Crystal record: LiGaGeO4 (I-4)

LiGaGeO4 was built from NaGaGeO4 (I-4; itself a constructed crystal) by replacing Na by Li.

Method
The geometry is from PBEsol (Quantum ESPRESSO, 50 Ry cutoff) under symmetry constraints. Single-point runs followed with the hybrid HSE06 (VASP). Values from the machine-learned potential MACE-MPA-0 and r2SCAN (VASP) follow a separate relaxation.

Computing times, on virtual CPUs of a shared Intel Xeon server
Method | k-points | One run
PBEsol (Quantum ESPRESSO) | 7×7×7 | 3 min on 2 CPUs
r2SCAN (VASP) | 7×7×7 | not given
HSE06 (VASP) | 4×4×4 | not given
RPA@r2SCAN (VASP) | n/a | not given
HSE06+BSE (VASP) | 6×6×6 | not given
MACE-MPA-0 | n/a | under 1 s on 1 CPU
One run is the wall time to compute the 7-atom cell from scratch, at fixed geometry with those k-points, plus any analysis of its bands, orbitals and charges, which differs between methods. Semilocal runs correct the energies, forces and stresses of HSE06 (VASP) for a coarse k-mesh, and a single run's time leaves them out. The time of a method with +BSE in its name includes its semilocal bands and screening, but not the run whose gap it borrows. The RPA's time for a cell covers about twenty starts of its program, on the primitive cell and several k-meshes, which count as one run.

The cell's proportions changed by 24% as it relaxed. The HSE06 k-mesh is coarse, which can put its gap about 0.05 eV off.

Structure
The crystal is tetragonal (I-4). Its primitive cell in extended XYZ format, in Å:
7
Lattice="-2.2688 2.2688 4.2347 2.2688 -2.2688 4.2347 2.2688 2.2688 -4.2347" pbc="T T T"
O 1.148 -0.924 3.258
O 1.345 1.121 0.977
O 1.121 3.192 -0.977
O 0.924 1.148 5.212
Li 0 0 0
Ga 2.269 0 2.117
Ge 0 0 4.235

Li has 4 O at 2.00 Å; Ga has 4 O at 1.85 Å; Ge has 4 O at 1.77 Å.

Stability
At 0 K, PBEsol finds no imaginary vibration at the zone centre. The RPA's numerical error is about 5 meV per atom in a crystal with a clear gap and 15 in one without, or at times three times that, so it doesn't resolve smaller differences. In RPA@r2SCAN (VASP), at the PBEsol geometry and so with some strain energy, this crystal's formation energy from the elements is −2.067 eV/atom.

Properties
Property | PBEsol | HSE06 | MACE-MPA-0 | r2SCAN
Band gap (eV) | 3.31 | 5.20 | n/a | 3.95
Formation energy (eV/atom) | −1.900 | n/a | −2.003 | −2.039
Volume per atom (Å³) | 12.46 | n/a | 13.17 | 12.45
Bulk modulus (GPa) | 59 | n/a | 55 | n/a
Harmonic-mean electron mass (m_e) | 0.416 | 0.425 | n/a | 0.426
Shear modulus (GPa) | 31 | n/a | 34 | n/a
Debye temperature from elasticity (K) | 397 | n/a | 415 | n/a
Highest TO phonon at Γ (cm⁻¹) | 781 | n/a | 749 | n/a

In PBEsol the gap is indirect; the valence edge is mainly O p. Excitons were added by the Bethe-Salpeter equation (HSE06+BSE, in VASP), on PBEsol bands moved rigidly to the gap of HSE06. The equation's k-mesh and limited bands can put its refractive index 5% off, or 10% near the absorption edge. HSE06's gap is often 1 to 3 eV too narrow in a wide-gap crystal, and about 1 eV in a thin film, which puts the excitons too low by as much, and an index up to 15% too high. In HSE06+BSE, the mean refractive index at 589 nm is 1.86.